Co2Sn3 (P63/mmc)

Co2Sn3 was derived from Au2Sn3 (P63/mmc; itself a constructed crystal) by replacing Au by Co.

VASP relaxed the cell in r2SCAN, with PBE PAW potentials (Co, Sn_d), a 450 eV cutoff, Gaussian smearing of 0.1 eV. A copy was also relaxed with PBEsol (VASP) and the machine-learned potential PET-OMat-S.

Computing times, on virtual CPUs of a shared AMD EPYC server
Method | k-points | One run
r2SCAN (VASP) | 8×8×2 | 3.3 min on 4 CPUs
PBEsol (VASP) | 8×8×2 | 2.9 min on 1 CPU
v2-sregTM (VASP) | 8×8×2 | 2.4 min on 4 CPUs
SCAN (VASP) | 8×8×2 | 10 min on 1 CPU
PET-OMat-S | n/a | under 1 s on 1 CPU
One run is the wall time to compute the 10-atom cell from scratch, at fixed geometry with those k-points, plus any analysis of its bands, orbitals and charges, which differs between methods.

The properties listed below are for a state with no moment on Co. The density of states is a broadened average over interpolated bands, and can be 20% or more from the value at the Fermi level itself.

Method | Formation energy (eV/atom) | Volume per atom (Å³) | Bulk modulus (GPa) | Density of states at E_F (states/eV per atom)
r2SCAN | 0.104 | 18.33 | n/a | 0.69
PBEsol | −0.088 | 18.02 | n/a | 0.74
PET-OMat-S | −0.019 | 18.86 | 96 | n/a

It has no band gap in r2SCAN, and the states at the Fermi level are mainly Co d.

At 0 K, PET-OMat-S finds no imaginary vibration in a supercell of 40 atoms. In r2SCAN it is unstable against its elements.

The crystal is hexagonal (P63/mmc). Its primitive cell in extended XYZ format, in Å:
10
Lattice="4.0925 0 0 -2.0463 3.5442 0 0 0 12.6376" pbc="T T T"
Sn 0 0 3.159
Sn 0 0 9.478
Sn 0 2.363 7.206
Sn 2.046 1.181 5.431
Sn 2.046 1.181 0.888
Sn 0 2.363 11.75
Co 0 2.363 1.928
Co 2.046 1.181 10.709
Co 2.046 1.181 8.247
Co 0 2.363 4.391